Relaxed structures: amorphous Si92B8 oxynitride with 18% N

A learned potential made each cell by melting and quenching, and DFT then relaxed it at 0 K.

A cell of the glass, with its volume free (B3N11O52Si32), relaxed in r2SCAN+rVV10:
98
Lattice="10.9471 0 0 0 10.9471 0 0 0 10.9471" pbc="T T T"
Si 2.47 3.796 0.056
Si 9.608 4.162 0.161
Si 7.332 3.359 0.411
N 0.157 9.407 0.356
O 4.033 3.676 0.456
Si 6.802 8.545 0.637
O 0.22 1.466 0.895
Si 5.055 4.825 0.904
O 10.327 5.381 0.883
O 1.053 7.285 0.954
O 8.782 3.052 1.07
Si 0.998 5.456 1.339
B 0.199 8.42 1.285
N 1.353 3.731 1.363
O 6.332 3.977 1.505
O 7.592 9.608 1.665
O 6.194 7.597 1.859
Si 0.893 2.312 2.106
O 4.452 5.763 2.103
O 10.602 8.297 2.565
O 2.248 1.667 2.704
Si 5.187 6.983 2.889
O 1.175 5.709 2.968
O 5.554 10.35 3.14
Si 7.124 9.973 3.165
O 10.759 2.362 3.336
O 0.099 10.714 3.388
O 4.253 8.1 3.605
O 7.89 0.323 3.738
O 3.058 10.45 3.663
Si 0.016 9.164 3.865
O 3.191 4.155 4.032
Si 4.397 9.68 4.028
Si 2.712 1.006 4.095
Si 10.874 1.09 4.339
Si 1.886 5.12 4.274
N 6.09 6.318 4.268
O 7.204 8.764 4.308
O 1.386 8.631 4.556
O 4.015 1.773 4.738
B 8.232 1.096 4.809
B 5.79 5.134 4.791
O 2.536 6.334 5.116
O 9.89 9.152 5.1
N 1.429 1.12 5.213
Si 3.915 3.309 5.22
O 7.374 2.038 5.302
O 0.894 4.304 5.301
Si 6.837 7.574 5.323
N 9.548 0.896 5.407
N 5.539 3.966 5.397
O 4.65 9.917 5.628
Si 1.865 7.663 5.741
O 8.109 6.966 6.09
Si 9.772 10.323 6.228
Si 6.956 3.263 6.251
O 8.072 4.436 6.33
O 5.712 7.814 6.459
O 3.036 3.481 6.577
O 0.567 7.249 6.609
O 2.998 8.262 6.706
Si 1.423 3.781 6.767
Si 4.503 8.842 6.849
Si 1.219 0.941 6.909
O 0.21 10.6 7.047
Si 8.288 5.805 7.215
O 8.562 9.919 7.205
O 0.658 2.449 7.309
O 6.495 2.971 7.736
O 2.521 0.699 7.826
O 1.232 4.97 7.84
O 9.73 5.901 7.931
Si 0.346 6.33 7.915
N 6.53 0.364 8.31
O 7.169 5.881 8.375
O 4.639 9.2 8.399
Si 7.91 10.552 8.574
Si 6.084 1.834 8.848
O 4.492 2.035 9.013
O 0.832 7.182 9.195
Si 3.135 1.226 9.261
O 0.082 0.622 9.528
N 2.091 2.409 10.006
O 10.441 3.305 10.016
Si 7.113 6.159 9.988
Si 4.173 9.364 9.953
N 8.692 10.336 9.956
O 3.427 10.809 10.115
Si 0.457 1.985 10.306
O 6.74 2.374 10.281
O 3.113 8.143 10.288
Si 10.256 10.35 10.349
Si 1.889 7.103 10.427
O 8.088 4.719 10.508
O 5.656 5.583 10.543
N 7.627 7.582 10.535
N 2.131 5.483 10.866
O 5.454 9.276 10.937

A cell of the glass, with its volume free (B2N12O53Si34), relaxed in r2SCAN+rVV10:
101
Lattice="11.0216 0 0 0 11.0216 0 0 0 11.0216" pbc="T T T"
Si 3.519 7.39 0.014
O 0.082 3.138 0.418
B 2.57 9.912 0.38
O 7.163 6.828 0.702
O 2.812 8.611 0.821
O 1.374 10.4 0.811
O 4.912 3.202 0.939
O 4.602 6.69 0.96
N 5.832 9.326 1.01
N 9.197 4.911 1.144
Si 8.73 6.611 1.112
Si 6.376 2.526 1.161
Si 1.511 3.119 1.156
Si 5.911 7.586 1.394
O 6.231 0.978 1.598
O 2.115 4.417 1.945
Si 0.669 10.023 2.242
O 1.269 2.008 2.291
O 9.52 2.413 2.273
O 7.199 3.423 2.26
Si 5.797 10.593 2.279
O 10.503 0.088 2.356
Si 8.779 3.834 2.463
O 8.771 7.351 2.546
O 10.916 8.655 2.531
Si 10.796 1.585 2.793
O 4.265 10.766 2.824
O 5.779 7.452 3.001
Si 2.547 4.855 3.45
O 3.28 6.278 3.379
O 1.775 10.226 3.415
Si 9.739 8.194 3.602
O 6.701 10.386 3.607
Si 4.474 7.209 3.944
Si 3.288 10.115 3.944
N 9.386 4.405 4.028
O 3.609 3.915 4.244
O 1.096 4.89 4.248
Si 10.645 5.576 4.245
O 3.758 8.612 4.223
O 8.966 9.474 4.319
O 10.925 1.748 4.37
N 10.429 7.095 4.654
Si 7.487 9.923 4.973
O 7.955 2.491 5.35
O 5.103 6.632 5.32
O 3.365 10.817 5.4
O 6.976 8.482 5.458
O 5.266 2.262 5.614
Si 3.852 3.127 5.646
Si 9.094 3.627 5.577
Si 0.635 2.086 5.758
N 2.381 2.28 5.883
Si 6.746 1.797 6.214
N 6.971 0.058 6.299
O 10.533 3.177 6.291
Si 6.008 7.555 6.31
N 0.835 0.561 6.521
Si 2.543 0.666 6.47
O 8.488 4.713 6.591
O 0.761 8.902 6.876
O 9.447 10.19 6.937
O 4.057 4.001 6.986
O 5.056 8.564 7.169
Si 0.04 10.306 7.166
O 6.906 6.669 7.291
Si 7.814 5.487 7.835
O 3.166 0.402 7.928
O 4.277 6.31 7.941
B 1.202 8.139 7.921
N 6.983 1.973 7.953
Si 6.859 0.246 8.131
O 2.545 8.192 8.129
Si 3.625 4.893 8.232
O 1.997 5.053 8.323
Si 4.107 7.867 8.266
Si 9.292 10.028 8.588
O 6.945 4.464 8.741
O 8.976 6.027 8.79
N 0.397 7.314 8.792
O 10.863 10.398 8.844
O 8.903 8.534 8.947
N 5.575 10.665 9.114
O 8.132 10.96 9.115
Si 7.519 3.024 9.244
Si 4.056 0.475 9.267
Si 1.236 5.963 9.435
Si 9.795 7.27 9.388
O 4.427 2.004 9.541
O 9.108 3.343 9.675
O 4.16 4.469 9.7
N 4.554 8.136 9.863
O 0.016 5.173 10.097
O 2.366 6.401 10.516
Si 5.098 9.651 10.461
Si 4.039 3.146 10.599
N 3.588 10.577 10.627
O 6.991 2.516 10.684
Si 10.017 4.128 10.79
O 2.531 2.778 11.004
O 9.696 7.281 11.015

A cell of the glass, with its volume free (B3N11O52Si32), relaxed in r2SCAN+rVV10:
98
Lattice="11.2987 0 0 0 11.2987 0 0 0 11.2987" pbc="T T T"
N 9.752 1.229 0.058
O 8.055 5.584 0.066
Si 6.962 6.823 0.128
O 9.558 9.822 0.225
O 5.38 1.556 0.308
O 2.276 9.551 0.363
Si 1.359 3.685 0.544
O 10.742 7.484 0.458
O 0.772 5.182 0.588
O 8.016 7.982 0.566
Si 1.959 11.066 0.798
O 5.461 4.062 1.023
O 0.303 11.268 1.014
O 2.823 3.677 1.199
O 0.415 2.677 1.406
O 6.026 6.683 1.449
Si 10.525 1.598 1.584
Si 5.541 1.287 1.926
Si 4.191 3.789 2.029
O 7.121 1.565 2.096
O 2.685 0.1 2.177
O 4.562 2.354 2.694
O 6.619 8.887 2.739
N 5.079 11.124 2.715
Si 6.441 7.311 2.868
N 9.733 1.499 2.979
B 3.67 11.067 3.087
O 3.928 4.847 3.229
Si 8.143 1.228 3.341
O 7.802 6.642 3.432
Si 6.297 10.207 3.575
O 7.669 11.017 3.768
O 5.282 6.959 3.941
Si 4.84 5.486 4.395
O 3.254 10.712 4.362
O 7.513 2.19 4.53
O 6.124 4.489 4.518
Si 8.622 6.211 4.722
O 10.026 6.963 4.705
N 8.883 4.489 4.757
O 5.591 9.691 4.966
Si 7.38 3.652 5.091
N 1.115 7.892 5.492
Si 4.298 10.44 5.578
Si 10.13 3.933 5.724
O 4.129 5.714 5.846
Si 11.189 6.84 5.841
O 11.281 5.026 5.937
O 7.8 6.405 6.154
O 4.847 0.476 6.284
O 9.846 2.562 6.454
O 7.28 3.846 6.733
N 7.647 0.507 6.793
Si 1.728 8.725 6.753
O 3.535 9.434 6.762
O 10.293 0.096 7.139
Si 9.058 1.161 7.25
O 4.325 3.674 7.347
O 10.378 7.057 7.265
Si 6.134 0.465 7.376
Si 4.397 5.26 7.36
Si 7.501 5.338 7.352
O 1.189 10.113 7.402
O 5.335 7.926 7.841
O 5.955 5.709 7.901
O 1.775 7.636 7.943
Si 0.201 11.143 8.146
O 5.858 1.739 8.347
Si 4.527 9.263 8.287
O 5.536 10.487 8.316
O 3.509 5.894 8.548
O 0.862 1.257 8.575
Si 4.596 2.661 8.581
N 8.594 5.436 8.647
Si 9.892 6.643 8.728
O 9.117 1.629 8.817
O 3.28 1.784 8.754
B 5.864 7.051 8.762
Si 2.752 7.208 9.116
N 3.519 8.742 9.547
Si 1.958 1.762 9.64
O 11.138 6.052 9.592
O 9.365 7.936 9.574
O 11.097 10.566 9.64
O 4.867 3.548 9.9
N 6.155 7.055 10.04
Si 8.405 4.572 10.191
Si 8.989 2.277 10.265
O 1.506 3.163 10.304
O 9.801 3.722 10.348
N 7.465 3.121 10.472
N 2.003 7.297 10.643
B 2.61 8.644 10.713
O 2.272 0.742 10.868
Si 0.514 6.511 11.014
Si 10.46 11.02 11.05
Si 5.867 3.05 11.084
Si 9.425 8.261 11.179

A cell of the glass, with its volume free (B3N11O50Si31), relaxed in r2SCAN+rVV10:
95
Lattice="11.1264 0 0 0 11.1264 0 0 0 11.1264" pbc="T T T"
O 3.3 6.256 0.117
Si 7.416 2.427 0.226
O 8.839 3.233 0.168
O 0.959 7.538 0.293
O 11.101 4.42 0.595
Si 3.985 9.892 0.787
O 7.76 1.061 1.043
O 5.516 9.481 1.022
Si 2.366 7.159 1.135
O 3.054 8.649 1.135
O 10.155 11.065 1.12
O 6.509 3.367 1.21
Si 9.718 3.985 1.3
O 3.535 0.124 1.548
O 8.926 5.276 1.839
O 7.197 7.401 1.842
Si 8.709 0.08 1.886
O 4.075 2.703 2.086
Si 6.593 8.903 2.074
O 7.897 9.836 2.095
O 10.248 2.902 2.413
Si 5.58 3.214 2.494
N 2.157 6.4 2.523
Si 3.27 1.359 2.561
Si 8.396 6.598 2.603
O 1.666 1.632 2.659
O 9.655 7.59 2.882
O 5.594 4.659 3.249
Si 0.484 2.599 3.293
O 9.075 0.521 3.383
O 5.807 8.922 3.525
N 6.189 2.063 3.593
O 1.207 3.981 3.578
Si 1.598 5.548 3.751
O 0.688 8.968 3.856
O 3.422 9.029 3.939
O 3.983 0.951 3.998
O 7.783 6.079 4.017
Si 10.647 7.811 4.141
B 5.202 1.384 4.424
B 4.729 8.917 4.353
Si 6.494 5.235 4.487
O 11.011 1.853 4.607
N 0.277 6.378 4.622
Si 9.634 1.021 4.793
Si 2.022 9.176 4.766
Si 6.969 2.379 5.109
N 2.544 5.569 5.247
O 6.984 3.965 5.391
N 5.461 6.148 5.437
O 9.733 8.357 5.396
O 8.448 1.893 5.465
O 2.023 10.655 5.459
O 5.743 1.403 5.732
O 4.951 8.811 5.728
O 9.914 10.936 5.793
Si 3.999 5.428 6.043
Si 1.309 6.503 5.967
N 1.857 8.135 6.168
O 3.05 1.378 6.456
O 4.27 3.874 6.487
Si 5.224 7.434 6.532
Si 9.748 9.518 6.515
B 2.524 0.15 6.584
Si 3.333 2.757 7.206
O 3.983 6.617 7.234
O 1.859 3.401 7.35
O 0.686 5.885 7.341
Si 1.477 9.069 7.497
O 11.051 9.398 7.487
O 6.233 7.83 7.738
N 8.571 9.447 7.715
N 2.391 10.512 7.825
Si 1.289 4.656 8.2
Si 7.212 8.823 8.473
O 4.103 2.368 8.598
O 2.558 5.279 8.978
O 1.763 8.545 9.108
O 0.236 4.002 9.222
Si 9.042 9.723 9.456
Si 2.403 10.235 9.507
Si 5.236 2.911 9.602
O 9.722 0.062 9.714
N 6.608 2.173 9.913
O 10.166 8.607 9.957
N 7.504 9.242 10.018
O 4.726 4.311 10.199
O 3.792 10.24 10.289
Si 3.22 4.911 10.405
Si 0.571 8.679 10.397
N 1.039 10.365 10.547
Si 0.699 3.437 10.674
O 0.339 1.857 10.795
Si 10.875 0.353 10.851
O 2.296 3.653 10.923

A cell of the glass, with its volume free (B3N11O50Si31), relaxed in r2SCAN+rVV10:
95
Lattice="10.6509 0 0 0 10.6509 0 0 0 10.6509" pbc="T T T"
O 6.411 5.192 0.064
Si 5.336 0.783 0.189
O 4.519 10.025 0.347
Si 8.259 1.309 0.429
O 10.397 8.222 0.469
N 8.941 2.917 0.58
O 3.521 4.945 0.596
O 4.348 1.955 0.657
O 4.903 7.116 0.704
Si 2.996 9.611 0.819
O 6.749 0.932 0.935
Si 2.073 4.375 1.185
O 2.379 0.346 1.411
O 8.62 6.381 1.369
Si 9.536 7.698 1.721
Si 3.247 1.674 1.815
N 9.086 0.904 1.877
O 2.367 2.967 1.906
O 3.145 8.496 1.999
O 8.567 8.905 2.132
Si 4.545 7.681 2.191
Si 9.231 2.564 2.254
N 1.233 5.122 2.483
O 5.633 8.708 2.794
Si 8.762 10.297 2.941
O 10.594 3.018 2.968
O 10.56 7.467 2.97
O 8.045 3.264 3.126
O 4.071 1.515 3.19
O 4.358 6.455 3.236
B 0.335 4.273 3.313
Si 0.844 6.323 3.628
O 7.34 10.514 3.711
O 10.153 10.387 3.839
O 6.385 5.125 4.132
Si 6.148 9.499 4.122
Si 7.225 3.738 4.412
N 10.541 5.086 4.437
O 2.396 0.099 4.504
Si 4.847 5.555 4.48
O 2.065 6.907 4.488
Si 3.843 0.823 4.617
O 4.073 4.13 4.673
O 6.156 2.572 4.847
O 5.014 10.395 4.816
O 8.892 8.903 4.921
B 10.073 9.533 4.897
O 6.513 8.345 5.231
O 8.463 6.486 5.4
Si 4.878 3.144 5.719
Si 9.395 5.205 5.727
N 8.189 3.963 5.839
Si 7.983 7.945 5.792
Si 1.955 9.879 5.787
Si 2.916 7.18 5.86
O 3.134 8.773 5.917
N 0.359 9.326 5.936
N 3.785 1.881 6.022
N 4.377 6.283 6.026
B 7.271 3.581 6.94
N 5.773 4.027 6.945
O 1.889 6.924 7.041
N 1.715 0.287 7.137
O 10.178 5.584 7.109
O 9.559 0.653 7.238
O 6.982 0.304 7.271
Si 5.212 5.608 7.431
O 8.218 8.322 7.362
Si 0.157 10.28 7.396
Si 3.066 1.214 7.474
O 6.554 6.492 7.645
O 4.153 0.023 7.768
O 7.731 2.702 7.877
Si 0.907 5.985 7.856
Si 8.209 1.143 7.988
O 1.756 4.611 8.02
Si 5.697 10.499 8.163
Si 7.092 7.815 8.412
O 5.959 8.958 8.601
O 2.597 2.275 8.652
O 10.457 2.933 8.794
O 0.033 9.412 8.758
O 4.504 5.713 8.932
Si 1.41 3.36 8.979
O 0.693 6.851 9.21
O 5.758 0.983 9.315
O 8.459 0.772 9.566
O 9.011 5.069 9.797
O 7.682 7.356 9.831
Si 0.665 8.358 9.815
Si 9.937 3.763 10.161
O 2.115 8.962 10.274
N 1.004 4.017 10.542
Si 4.819 5.691 10.556
Si 7.89 5.937 10.615

A cell of the glass, with its volume free (B3N11O52Si32), relaxed in r2SCAN+rVV10:
98
Lattice="11.2218 0 0 0 11.2218 0 0 0 11.2218" pbc="T T T"
O 1.424 4.492 0.23
O 10.449 6.626 0.264
Si 5.001 8.723 0.455
O 8.475 8.83 0.495
O 6.94 4.498 0.625
N 3.418 8.449 0.688
O 1.891 10.81 0.784
B 7.45 8.86 1.158
Si 3.667 2.665 1.374
O 10.902 3.205 1.47
Si 0.663 1.881 1.579
Si 2.674 9.579 1.609
Si 9.999 6.832 1.788
N 6.214 8.814 1.755
O 4.805 1.625 1.93
O 8.431 6.363 1.906
O 2.219 2.244 2.001
Si 7.645 4.996 1.959
O 4.157 4.045 2.164
O 10.217 8.275 2.447
O 11.1 0.885 2.57
O 1.509 9.009 2.632
O 10.856 5.78 2.687
N 3.87 10.254 2.716
O 8.456 3.829 2.797
Si 5.487 9.699 2.994
O 6.469 5.123 3.218
O 6.328 11.11 3.323
Si 5.439 1.257 3.416
Si 5.085 4.144 3.454
Si 0.177 8.722 3.468
N 6.127 2.795 3.926
Si 0.276 0.336 4.029
O 1.865 0.348 4.049
Si 7.479 3.819 4.09
Si 0.312 5.891 4.141
O 1.818 5.31 4.15
O 5.357 8.58 4.18
Si 3.283 10.905 4.18
O 10.916 10.062 4.254
O 4.299 0.927 4.541
O 0.36 7.481 4.522
O 4.346 4.727 4.719
O 11.119 1.345 5.233
O 10.677 5.014 5.22
Si 3 5.457 5.242
O 3.192 9.671 5.233
Si 4.221 8.412 5.32
O 8.089 4.518 5.389
O 3.388 7.016 5.389
Si 9.402 5.184 6.193
O 2.546 4.63 6.551
O 9.371 6.767 6.564
O 5.046 8.588 6.664
Si 0.387 1.066 6.775
O 1.57 11.216 7.028
N 10.171 0.172 7.314
O 0.984 2.524 7.274
N 0.059 9.038 7.406
B 10.115 9.966 7.413
O 9.441 4.315 7.54
Si 10.031 7.838 7.642
O 9 9.146 7.644
O 7.892 1.247 7.726
Si 2.237 3.499 7.667
B 9.241 1.074 7.897
Si 1.401 9.918 8.038
O 3.543 2.63 8.093
Si 4.405 8.776 8.117
O 2.853 9.233 8.134
O 9.919 1.995 8.692
O 4.361 7.252 8.655
O 5.442 9.823 8.765
Si 9.362 3.483 8.93
O 10.385 6.906 8.919
O 1.971 4.335 9.028
Si 7.143 1.638 9.164
N 5.481 1.332 9.377
Si 3.929 1.952 9.534
N 7.739 3.229 9.517
O 5.793 5.186 9.542
O 0.918 10.5 9.505
O 2.982 0.678 9.826
Si 4.834 6.45 9.946
Si 5.896 10.921 9.863
O 7.475 0.208 9.977
O 8.286 5.822 10.02
N 10.356 4.273 10.068
Si 9.912 5.963 10.133
Si 7.15 4.674 10.221
Si 2.703 4.451 10.487
Si 1.578 0.315 10.575
O 3.561 5.781 10.659
O 5.693 7.489 10.829
N 3.654 3.035 10.889
N 0.692 1.736 11.052
Si 0.183 3.463 11.149
O 5.3 10.295 11.192
